Relaxed structures from a DFT study of Pt on Cu's site at the 1/2⟨110⟩ edge dislocation in Cu (Fm-3m)

They can include metastable forms and reference structures, such as a clean host or a free molecule. Learned potentials proposed many of the starting structures, and made any amorphous part.

The defect in the dipole's cell (Cu743Pt), relaxed in PBEsol with the first 506 atoms held:
744
Lattice="39.2928 0 0 0.0652 24.6673 2.1821 0 0 8.7284" pbc="T T T"
Cu 5.089 1.185 0.643
Cu 7.713 1.241 0.63
Cu 12.999 1.242 0.629
Cu 15.63 1.194 0.639
Cu 10.354 1.254 0.627
Cu 18.799 7.198 0.646
Cu 36.534 0.855 0.705
Cu 39.145 0.963 0.687
Cu 2.47 1.083 0.664
Cu 4.413 7.314 0.707
Cu 16.393 7.328 0.745
Cu 6.801 7.376 0.841
Cu 14.007 7.36 0.882
Cu 9.194 7.347 0.952
Cu 11.606 7.337 0.968
Cu 11.69 3.262 1.247
Cu 1.09 3.043 1.344
Cu 19.637 3.057 1.338
Cu 3.714 3.163 1.313
Cu 6.355 3.248 1.277
Cu 14.358 3.248 1.267
Cu 17.007 3.177 1.303
Cu 9.016 3.266 1.251
Cu 25.071 9.005 1.345
Cu 27.552 8.967 1.328
Cu 30.038 8.955 1.322
Cu 32.524 8.962 1.328
Cu 35.009 8.998 1.342
Cu 32.599 2.797 1.386
Cu 35.184 2.846 1.381
Cu 37.776 2.931 1.367
Cu 22.6 9.085 1.366
Cu 37.483 9.075 1.36
Cu 0.648 9.191 1.385
Cu 20.147 9.207 1.397
Cu 3.089 9.328 1.43
Cu 17.708 9.346 1.448
Cu 37.361 15.303 1.44
Cu 5.526 9.432 1.498
Cu 15.269 9.433 1.52
Cu 0.508 15.44 1.487
Cu 2.964 15.559 1.514
Cu 5.437 15.64 1.531
Cu 15.375 15.643 1.532
Cu 7.921 15.679 1.546
Cu 12.893 15.679 1.548
Cu 10.399 9.442 1.607
Cu 12.832 9.444 1.587
Cu 7.966 9.455 1.571
Cu 10.407 15.689 1.554
Cu 10.356 5.27 1.825
Cu 13.034 5.269 1.841
Cu 4.961 5.233 1.935
Cu 15.742 5.24 1.909
Cu 7.671 5.276 1.856
Cu 21.044 5.02 2.031
Cu 38.989 5.01 2.039
Cu 2.3 5.124 2.001
Cu 18.425 5.138 1.986
Cu 28.745 4.833 2.072
Cu 31.298 4.831 2.073
Cu 23.625 4.925 2.056
Cu 26.189 4.862 2.068
Cu 33.853 4.858 2.071
Cu 36.414 4.918 2.061
Cu 33.744 11.046 2.075
Cu 36.209 11.102 2.103
Cu 38.665 11.208 2.132
Cu 1.818 11.341 2.164
Cu 18.982 11.357 2.171
Cu 4.266 11.46 2.203
Cu 6.72 11.522 2.248
Cu 16.533 11.468 2.212
Cu 36.041 17.319 2.158
Cu 38.456 17.451 2.243
Cu 35.344 23.451 2.234
Cu 37.963 23.549 2.213
Cu 1.288 23.669 2.191
Cu 3.9 23.779 2.171
Cu 16.947 23.789 2.17
Cu 6.506 23.856 2.16
Cu 9.114 23.892 2.158
Cu 11.727 23.894 2.159
Cu 14.338 23.862 2.16
Cu 9.175 11.532 2.286
Cu 11.625 11.528 2.291
Cu 14.078 11.518 2.26
Cu 1.626 17.575 2.27
Cu 4.123 17.67 2.273
Cu 6.636 17.729 2.274
Cu 14.188 17.732 2.275
Cu 9.154 17.755 2.276
Cu 11.671 17.755 2.277
Cu 3.779 1.138 2.835
Cu 6.399 1.22 2.817
Cu 14.316 1.224 2.814
Cu 16.941 1.15 2.831
Cu 9.031 1.251 2.81
Cu 11.678 1.251 2.809
Cu 24.998 6.94 2.784
Cu 27.512 6.899 2.781
Cu 30.03 6.886 2.78
Cu 32.547 6.896 2.782
Cu 35.064 6.934 2.784
Cu 22.495 7.017 2.787
Cu 37.572 7.008 2.784
Cu 0.765 7.115 2.794
Cu 20.02 7.13 2.805
Cu 3.209 7.248 2.841
Cu 34.956 13.138 2.828
Cu 35.231 0.814 2.894
Cu 37.838 0.906 2.879
Cu 1.16 1.023 2.858
Cu 17.591 7.269 2.869
Cu 37.408 13.226 2.871
Cu 0.561 13.357 2.907
Cu 3.01 13.484 2.937
Cu 17.794 13.494 2.938
Cu 5.608 7.36 2.953
Cu 15.2 7.36 2.996
Cu 5.47 13.57 2.965
Cu 7.936 13.607 2.993
Cu 10.403 13.612 3.007
Cu 12.869 13.604 2.997
Cu 15.334 13.572 2.97
Cu 0.148 19.567 3.039
Cu 2.738 19.674 3.008
Cu 5.306 19.753 2.991
Cu 7.864 19.8 2.985
Cu 10.417 19.815 2.985
Cu 12.971 19.803 2.987
Cu 15.529 19.76 2.993
Cu 12.81 7.347 3.118
Cu 7.995 7.365 3.088
Cu 36.807 19.45 3.092
Cu 10.399 7.336 3.155
Cu 7.683 3.263 3.444
Cu 10.353 3.264 3.428
Cu 13.026 3.259 3.437
Cu 39.077 2.984 3.539
Cu 2.4 3.104 3.512
Cu 18.324 3.12 3.504
Cu 5.032 3.214 3.477
Cu 15.685 3.222 3.467
Cu 23.833 9.04 3.537
Cu 26.311 8.982 3.518
Cu 28.795 8.958 3.506
Cu 31.281 8.956 3.506
Cu 33.767 8.975 3.517
Cu 36.248 9.031 3.533
Cu 33.891 2.817 3.567
Cu 36.479 2.884 3.558
Cu 21.371 9.142 3.562
Cu 38.715 9.129 3.553
Cu 1.87 9.259 3.587
Cu 18.926 9.278 3.602
Cu 4.307 9.389 3.643
Cu 36.143 15.245 3.589
Cu 38.58 15.371 3.648
Cu 14.05 9.445 3.74
Cu 16.489 9.4 3.664
Cu 6.747 9.452 3.719
Cu 1.733 15.503 3.684
Cu 4.199 15.605 3.705
Cu 16.613 15.611 3.704
Cu 6.678 15.664 3.721
Cu 9.164 15.687 3.733
Cu 11.65 15.686 3.735
Cu 14.135 15.665 3.723
Cu 38.032 21.527 3.731
Cu 1.356 21.648 3.703
Cu 3.956 21.751 3.683
Cu 6.545 21.821 3.673
Cu 14.296 21.827 3.674
Cu 9.128 21.856 3.671
Cu 11.711 21.858 3.672
Cu 9.183 9.448 3.778
Cu 11.615 9.441 3.786
Cu 9.018 5.274 4.016
Cu 11.693 5.269 4.009
Cu 17.093 5.196 4.133
Cu 6.315 5.265 4.074
Cu 14.385 5.262 4.051
Cu 24.909 4.889 4.246
Cu 35.132 4.884 4.25
Cu 22.338 4.968 4.228
Cu 37.699 4.961 4.234
Cu 0.993 5.065 4.204
Cu 19.741 5.077 4.194
Cu 3.622 5.183 4.154
Cu 32.511 11.035 4.245
Cu 27.468 4.844 4.253
Cu 30.021 4.828 4.255
Cu 32.575 4.841 4.255
Cu 34.978 11.068 4.271
Cu 37.438 11.149 4.3
Cu 0.595 11.273 4.329
Cu 5.203 23.822 4.347
Cu 15.642 23.831 4.346
Cu 7.809 23.879 4.34
Cu 10.42 23.897 4.341
Cu 13.033 23.882 4.341
Cu 3.041 11.406 4.365
Cu 17.758 11.419 4.373
Cu 5.492 11.499 4.407
Cu 15.305 11.501 4.418
Cu 37.243 17.382 4.391
Cu 0.389 17.517 4.444
Cu 36.653 23.495 4.406
Cu 39.272 23.609 4.384
Cu 2.595 23.727 4.363
Cu 7.948 11.531 4.452
Cu 10.4 11.53 4.475
Cu 12.851 11.526 4.461
Cu 2.872 17.626 4.455
Cu 5.379 17.704 4.455
Cu 7.895 17.745 4.457
Cu 12.93 17.747 4.459
Cu 15.445 17.709 4.456
Cu 10.413 17.758 4.459
Cu 2.47 1.083 5.029
Cu 5.089 1.185 5.007
Cu 7.713 1.241 4.994
Cu 12.999 1.242 4.993
Cu 15.63 1.194 5.003
Cu 10.354 1.254 4.991
Cu 26.254 6.915 4.964
Cu 28.771 6.889 4.962
Cu 31.288 6.888 4.963
Cu 33.806 6.911 4.966
Cu 23.744 6.974 4.967
Cu 36.32 6.966 4.966
Cu 21.253 7.069 4.975
Cu 38.819 7.058 4.969
Cu 1.993 7.179 4.992
Cu 18.799 7.198 5.011
Cu 36.183 13.174 5.033
Cu 36.534 0.855 5.07
Cu 39.145 0.963 5.051
Cu 4.413 7.314 5.071
Cu 16.393 7.328 5.109
Cu 38.631 13.289 5.072
Cu 1.784 13.423 5.105
Cu 4.239 13.533 5.133
Cu 16.565 13.54 5.136
Cu 6.801 7.376 5.206
Cu 14.007 7.36 5.246
Cu 6.703 13.594 5.162
Cu 9.17 13.612 5.185
Cu 11.636 13.61 5.187
Cu 14.101 13.593 5.167
Cu 38.132 19.508 5.243
Cu 1.447 19.623 5.204
Cu 4.023 19.717 5.18
Cu 6.586 19.781 5.169
Cu 9.141 19.811 5.166
Cu 11.694 19.812 5.167
Cu 14.249 19.785 5.171
Cu 9.194 7.347 5.316
Cu 11.606 7.337 5.332
Cu 6.355 3.248 5.641
Cu 14.358 3.248 5.632
Cu 9.016 3.266 5.615
Cu 11.69 3.262 5.612
Cu 35.184 2.846 5.746
Cu 37.776 2.931 5.731
Cu 1.09 3.043 5.708
Cu 19.637 3.057 5.702
Cu 3.714 3.163 5.677
Cu 17.007 3.177 5.668
Cu 25.071 9.005 5.709
Cu 27.552 8.967 5.693
Cu 30.038 8.955 5.686
Cu 32.524 8.962 5.692
Cu 35.009 8.998 5.707
Cu 22.6 9.085 5.73
Cu 37.483 9.075 5.724
Cu 32.599 2.797 5.75
Cu 0.648 9.191 5.75
Cu 20.147 9.207 5.761
Cu 3.089 9.328 5.794
Cu 17.708 9.346 5.812
Cu 37.361 15.303 5.804
Cu 5.526 9.432 5.862
Cu 15.269 9.433 5.884
Cu 7.966 9.455 5.936
Cu 0.508 15.44 5.851
Cu 2.964 15.559 5.878
Cu 5.437 15.64 5.896
Cu 15.375 15.643 5.896
Cu 7.921 15.679 5.91
Cu 10.407 15.689 5.918
Cu 12.893 15.679 5.912
Cu 36.717 21.469 5.93
Cu 39.343 21.589 5.898
Cu 2.658 21.703 5.874
Cu 5.251 21.791 5.859
Cu 7.837 21.843 5.854
Cu 13.003 21.847 5.855
Cu 15.589 21.798 5.86
Cu 10.42 21.861 5.854
Cu 10.399 9.442 5.971
Cu 12.832 9.444 5.951
Cu 7.671 5.276 6.22
Cu 10.356 5.27 6.189
Cu 13.034 5.268 6.205
Cu 18.425 5.138 6.35
Cu 4.961 5.233 6.299
Cu 15.742 5.24 6.273
Cu 28.745 4.833 6.436
Cu 31.298 4.831 6.437
Cu 23.625 4.925 6.421
Cu 26.189 4.862 6.432
Cu 33.853 4.858 6.435
Cu 36.414 4.918 6.425
Cu 21.044 5.02 6.395
Cu 38.989 5.01 6.403
Cu 2.3 5.124 6.365
Cu 33.744 11.046 6.439
Cu 36.209 11.102 6.468
Cu 38.665 11.208 6.496
Cu 1.818 11.341 6.528
Cu 18.982 11.357 6.535
Cu 36.041 17.319 6.522
Cu 3.9 23.779 6.536
Cu 16.947 23.789 6.534
Cu 6.506 23.856 6.524
Cu 9.114 23.892 6.523
Cu 11.727 23.894 6.523
Cu 14.338 23.862 6.525
Cu 4.266 11.46 6.567
Cu 6.72 11.522 6.612
Cu 9.175 11.532 6.65
Cu 14.078 11.518 6.624
Cu 16.533 11.468 6.577
Cu 38.456 17.451 6.607
Cu 1.626 17.575 6.634
Cu 4.123 17.67 6.637
Cu 6.636 17.729 6.638
Cu 14.188 17.732 6.639
Cu 9.154 17.755 6.641
Cu 11.671 17.755 6.642
Cu 35.344 23.451 6.598
Cu 37.963 23.549 6.577
Cu 1.288 23.669 6.555
Cu 11.625 11.528 6.655
Cu 24.998 6.94 7.148
Cu 27.512 6.899 7.145
Cu 30.03 6.886 7.144
Cu 32.547 6.896 7.146
Cu 35.064 6.934 7.148
Cu 37.572 7.008 7.148
Cu 37.838 0.906 7.243
Cu 1.16 1.023 7.222
Cu 3.779 1.138 7.199
Cu 6.399 1.22 7.181
Cu 14.316 1.224 7.178
Cu 16.941 1.15 7.195
Cu 9.031 1.251 7.173
Cu 11.678 1.251 7.173
Cu 22.495 7.017 7.151
Cu 0.765 7.115 7.157
Cu 20.02 7.13 7.168
Cu 3.209 7.248 7.204
Cu 17.591 7.269 7.233
Cu 34.956 13.138 7.192
Cu 37.408 13.226 7.235
Cu 35.231 0.814 7.258
Cu 5.608 7.36 7.316
Cu 0.561 13.357 7.271
Cu 3.01 13.484 7.302
Cu 17.794 13.494 7.303
Cu 5.47 13.57 7.33
Cu 15.334 13.572 7.334
Cu 7.864 19.8 7.349
Cu 10.417 19.815 7.349
Cu 15.2 7.36 7.36
Cu 7.936 13.607 7.357
Cu 10.403 13.612 7.371
Cu 12.869 13.604 7.362
Cu 0.148 19.567 7.403
Cu 2.738 19.674 7.372
Cu 5.306 19.753 7.355
Cu 12.971 19.803 7.351
Cu 15.529 19.76 7.357
Cu 10.399 7.336 7.519
Cu 12.809 7.347 7.482
Cu 7.995 7.365 7.452
Cu 36.807 19.45 7.456
Cu 5.032 3.214 7.841
Cu 15.685 3.222 7.83
Cu 7.683 3.263 7.808
Cu 10.353 3.264 7.792
Cu 13.026 3.259 7.801
Cu 33.891 2.817 7.931
Cu 36.479 2.884 7.921
Cu 39.077 2.984 7.902
Cu 2.4 3.104 7.875
Cu 18.324 3.12 7.868
Cu 23.833 9.04 7.901
Cu 26.311 8.982 7.882
Cu 28.795 8.958 7.869
Cu 31.281 8.956 7.869
Cu 33.767 8.975 7.881
Cu 36.248 9.031 7.896
Cu 21.371 9.142 7.926
Cu 38.715 9.129 7.917
Cu 1.87 9.259 7.951
Cu 18.926 9.278 7.965
Cu 4.307 9.389 8.007
Cu 16.489 9.4 8.028
Cu 36.143 15.245 7.954
Cu 38.58 15.371 8.013
Cu 1.733 15.503 8.049
Cu 3.956 21.751 8.048
Cu 6.545 21.821 8.037
Cu 14.296 21.827 8.038
Cu 9.128 21.856 8.036
Cu 11.711 21.858 8.036
Cu 9.183 9.448 8.142
Cu 14.05 9.445 8.104
Cu 6.747 9.452 8.083
Cu 4.199 15.605 8.07
Cu 16.613 15.611 8.069
Cu 6.678 15.664 8.086
Cu 9.164 15.687 8.098
Cu 11.65 15.686 8.099
Cu 14.135 15.665 8.088
Cu 38.032 21.527 8.095
Cu 1.356 21.648 8.067
Cu 11.615 9.441 8.15
Cu 6.315 5.265 8.438
Cu 9.018 5.274 8.38
Cu 11.693 5.269 8.373
Cu 14.385 5.262 8.414
Cu 3.622 5.183 8.518
Cu 17.093 5.196 8.497
Cu 27.468 4.844 8.616
Cu 30.021 4.828 8.618
Cu 32.575 4.841 8.619
Cu 24.909 4.889 8.609
Cu 35.132 4.884 8.613
Cu 22.338 4.968 8.592
Cu 37.699 4.961 8.597
Cu 0.993 5.065 8.568
Cu 19.741 5.077 8.558
Cu 32.511 11.035 8.608
Cu 34.978 11.068 8.635
Cu 37.438 11.149 8.663
Cu 0.595 11.273 8.693
Cu 3.041 11.406 8.729
Cu 17.758 11.419 8.737
Cu 39.272 23.609 8.749
Cu 2.595 23.727 8.727
Cu 5.203 23.822 8.711
Cu 15.642 23.831 8.711
Cu 7.809 23.879 8.705
Cu 10.42 23.897 8.706
Cu 13.033 23.882 8.706
Cu 5.492 11.499 8.771
Cu 7.948 11.531 8.816
Cu 10.4 11.53 8.839
Cu 12.851 11.526 8.825
Cu 15.305 11.501 8.782
Cu 37.243 17.382 8.756
Cu 0.389 17.517 8.809
Cu 2.872 17.626 8.82
Cu 5.379 17.704 8.82
Cu 7.895 17.745 8.822
Cu 12.93 17.747 8.823
Cu 15.445 17.709 8.821
Cu 10.413 17.758 8.824
Cu 36.653 23.495 8.771
Cu 26.254 6.915 9.328
Cu 28.771 6.889 9.326
Cu 31.288 6.888 9.327
Cu 33.806 6.911 9.329
Cu 23.744 6.974 9.331
Cu 36.32 6.966 9.33
Cu 21.253 7.069 9.338
Cu 38.819 7.058 9.332
Cu 1.993 7.179 9.356
Cu 36.183 13.174 9.398
Cu 38.631 13.289 9.437
Cu 1.784 13.423 9.47
Cu 4.239 13.533 9.498
Cu 16.565 13.54 9.501
Cu 6.703 13.594 9.527
Cu 9.17 13.612 9.549
Cu 14.101 13.593 9.532
Cu 4.023 19.717 9.545
Cu 6.586 19.781 9.534
Cu 9.141 19.811 9.531
Cu 11.694 19.812 9.532
Cu 14.249 19.785 9.536
Cu 11.636 13.61 9.552
Cu 38.132 19.508 9.608
Cu 1.447 19.623 9.568
Cu 2.658 21.703 10.239
Cu 5.251 21.791 10.224
Cu 7.837 21.843 10.218
Cu 13.003 21.847 10.22
Cu 15.589 21.798 10.224
Cu 10.42 21.861 10.219
Cu 36.717 21.469 10.295
Cu 39.343 21.589 10.263
Cu 31.318 0.749 0.714
Cu 26.095 0.792 0.708
Cu 28.707 0.755 0.711
Cu 33.927 0.782 0.715
Cu 23.484 0.87 0.698
Cu 20.87 0.978 0.682
Cu 18.25 1.097 0.66
Cu 27.433 2.802 1.382
Cu 30.017 2.784 1.384
Cu 22.249 2.943 1.361
Cu 24.846 2.855 1.376
Cu 25.181 15.195 1.374
Cu 34.924 15.206 1.37
Cu 22.748 15.319 1.446
Cu 20.306 15.453 1.487
Cu 17.849 15.568 1.512
Cu 28.862 17.3 1.917
Cu 31.266 17.3 1.921
Cu 26.479 17.202 2.004
Cu 33.657 17.269 2.021
Cu 26.346 11.048 2.079
Cu 28.813 11.03 2.055
Cu 31.278 11.031 2.054
Cu 23.881 11.108 2.109
Cu 21.427 11.22 2.137
Cu 24.087 17.336 2.169
Cu 21.663 17.464 2.245
Cu 27.432 23.41 2.237
Cu 30.073 23.389 2.242
Cu 32.718 23.4 2.244
Cu 24.796 23.468 2.225
Cu 22.173 23.568 2.209
Cu 19.556 23.684 2.189
Cu 19.197 17.586 2.267
Cu 16.699 17.676 2.272
Cu 25.142 13.135 2.833
Cu 27.601 13.107 2.788
Cu 30.05 13.113 2.767
Cu 32.501 13.112 2.785
Cu 24.79 0.825 2.886
Cu 27.4 0.768 2.893
Cu 30.016 0.75 2.896
Cu 32.626 0.763 2.898
Cu 22.175 0.923 2.874
Cu 19.558 1.039 2.854
Cu 22.689 13.233 2.874
Cu 20.244 13.372 2.909
Cu 20.68 19.581 3.038
Cu 18.093 19.684 3.007
Cu 23.293 19.471 3.086
Pt 26.019 19.369 3.183
Cu 28.742 19.378 3.229
Cu 31.402 19.372 3.226
Cu 34.106 19.375 3.174
Cu 20.945 2.999 3.533
Cu 26.405 15.172 3.52
Cu 28.838 15.201 3.46
Cu 31.27 15.197 3.46
Cu 33.704 15.19 3.514
Cu 26.14 2.822 3.562
Cu 28.725 2.787 3.566
Cu 31.309 2.787 3.568
Cu 23.549 2.893 3.552
Cu 23.959 15.239 3.593
Cu 21.526 15.384 3.649
Cu 19.079 15.515 3.683
Cu 22.085 21.549 3.728
Cu 19.477 21.662 3.703
Cu 16.881 21.761 3.683
Cu 27.427 21.419 3.807
Cu 30.08 21.385 3.807
Cu 32.747 21.38 3.797
Cu 35.399 21.422 3.765
Cu 24.702 21.47 3.771
Cu 27.646 17.287 4.144
Cu 30.057 17.308 4.088
Cu 32.463 17.283 4.142
Cu 27.579 11.037 4.248
Cu 30.045 11.03 4.234
Cu 25.113 11.071 4.277
Cu 22.652 11.159 4.305
Cu 20.204 11.289 4.336
Cu 25.254 17.223 4.31
Cu 34.848 17.278 4.274
Cu 22.867 17.393 4.396
Cu 20.43 17.528 4.441
Cu 26.111 23.434 4.416
Cu 28.76 23.404 4.427
Cu 31.403 23.395 4.428
Cu 34.034 23.419 4.422
Cu 23.477 23.519 4.403
Cu 20.86 23.628 4.383
Cu 18.249 23.741 4.361
Cu 17.95 17.635 4.452
Cu 20.869 0.978 5.046
Cu 18.249 1.098 5.025
Cu 26.371 13.116 4.993
Cu 28.825 13.113 4.954
Cu 31.275 13.112 4.952
Cu 33.729 13.119 4.987
Cu 23.914 13.175 5.038
Cu 28.704 0.748 5.075
Cu 26.094 0.786 5.072
Cu 31.321 0.751 5.079
Cu 33.929 0.783 5.08
Cu 23.486 0.864 5.062
Cu 21.467 13.302 5.074
Cu 19.02 13.437 5.107
Cu 21.977 19.522 5.243
Cu 19.377 19.635 5.202
Cu 16.807 19.726 5.181
Cu 24.62 19.399 5.34
Cu 35.466 19.403 5.313
Cu 27.419 19.376 5.424
Cu 30.081 19.375 5.419
Cu 32.758 19.368 5.387
Cu 30.055 15.201 5.634
Cu 27.433 2.8 5.745
Cu 30.015 2.781 5.748
Cu 22.25 2.941 5.725
Cu 24.846 2.853 5.739
Cu 25.181 15.195 5.748
Cu 27.621 15.194 5.666
Cu 32.487 15.19 5.662
Cu 34.924 15.206 5.734
Cu 22.744 15.311 5.807
Cu 20.305 15.452 5.85
Cu 17.849 15.568 5.877
Cu 23.4 21.484 5.929
Cu 20.78 21.605 5.898
Cu 18.178 21.715 5.874
Cu 26.057 21.392 5.954
Cu 28.75 21.389 5.992
Cu 31.416 21.38 5.989
Cu 34.077 21.392 5.965
Cu 28.856 17.301 6.282
Cu 31.264 17.299 6.284
Cu 28.812 11.033 6.42
Cu 31.278 11.03 6.418
Cu 26.345 11.05 6.444
Cu 26.459 17.27 6.397
Cu 33.657 17.269 6.386
Cu 23.881 11.108 6.474
Cu 21.428 11.221 6.502
Cu 24.066 17.315 6.538
Cu 21.655 17.463 6.608
Cu 19.194 17.586 6.632
Cu 16.699 17.676 6.636
Cu 27.426 23.4 6.598
Cu 30.081 23.394 6.611
Cu 32.721 23.402 6.609
Cu 24.798 23.458 6.586
Cu 22.171 23.565 6.574
Cu 19.554 23.686 6.554
Cu 30.052 13.111 7.129
Cu 32.502 13.111 7.148
Cu 24.791 0.823 7.249
Cu 22.179 0.919 7.236
Cu 19.56 1.038 7.218
Cu 25.142 13.139 7.2
Cu 27.599 13.115 7.152
Cu 22.69 13.237 7.239
Cu 30.011 0.744 7.258
Cu 27.4 0.765 7.255
Cu 32.624 0.761 7.262
Cu 20.245 13.372 7.273
Cu 20.672 19.581 7.401
Cu 18.091 19.684 7.372
Cu 26.014 19.381 7.534
Cu 34.11 19.376 7.537
Cu 23.303 19.459 7.456
Cu 28.738 19.371 7.594
Cu 31.415 19.37 7.592
Cu 28.843 15.192 7.823
Cu 31.272 15.195 7.823
Cu 26.141 2.822 7.925
Cu 28.725 2.787 7.929
Cu 31.307 2.785 7.931
Cu 23.55 2.893 7.916
Cu 20.946 2.998 7.897
Cu 26.403 15.189 7.885
Cu 33.705 15.19 7.878
Cu 23.961 15.248 7.963
Cu 21.527 15.385 8.014
Cu 19.08 15.515 8.048
Cu 16.882 21.761 8.049
Cu 24.73 21.433 8.116
Cu 27.395 21.379 8.147
Cu 35.399 21.422 8.131
Cu 22.092 21.542 8.093
Cu 19.478 21.663 8.067
Cu 30.078 21.38 8.174
Cu 32.748 21.38 8.162
Cu 27.66 17.273 8.5
Cu 30.063 17.305 8.452
Cu 32.465 17.282 8.507
Cu 27.579 11.036 8.61
Cu 30.046 11.029 8.597
Cu 25.112 11.071 8.641
Cu 25.269 17.281 8.643
Cu 34.849 17.278 8.638
Cu 22.652 11.16 8.669
Cu 20.204 11.29 8.7
Cu 20.864 23.625 8.745
Cu 18.249 23.741 8.726
Cu 22.873 17.393 8.764
Cu 20.433 17.529 8.807
Cu 17.95 17.635 8.817
Cu 26.112 23.424 8.778
Cu 28.748 23.389 8.785
Cu 31.4 23.392 8.792
Cu 34.034 23.42 8.788
Cu 23.487 23.508 8.762
Cu 28.828 13.104 9.317
Cu 31.277 13.111 9.317
Cu 26.371 13.113 9.355
Cu 33.729 13.119 9.351
Cu 23.913 13.177 9.402
Cu 21.468 13.305 9.44
Cu 19.021 13.437 9.471
Cu 16.808 19.726 9.545
Cu 24.625 19.418 9.647
Cu 21.979 19.523 9.603
Cu 19.379 19.635 9.567
Cu 27.397 19.36 9.722
Cu 35.465 19.404 9.677
Cu 30.071 19.373 9.777
Cu 32.755 19.368 9.755
Cu 27.63 15.169 10.024
Cu 30.057 15.199 9.999
Cu 32.487 15.19 10.028
Cu 18.18 21.714 10.239
Cu 26.06 21.416 10.306
Cu 28.735 21.379 10.343
Cu 34.074 21.392 10.33
Cu 23.403 21.492 10.285
Cu 20.783 21.604 10.261
Cu 31.412 21.378 10.351
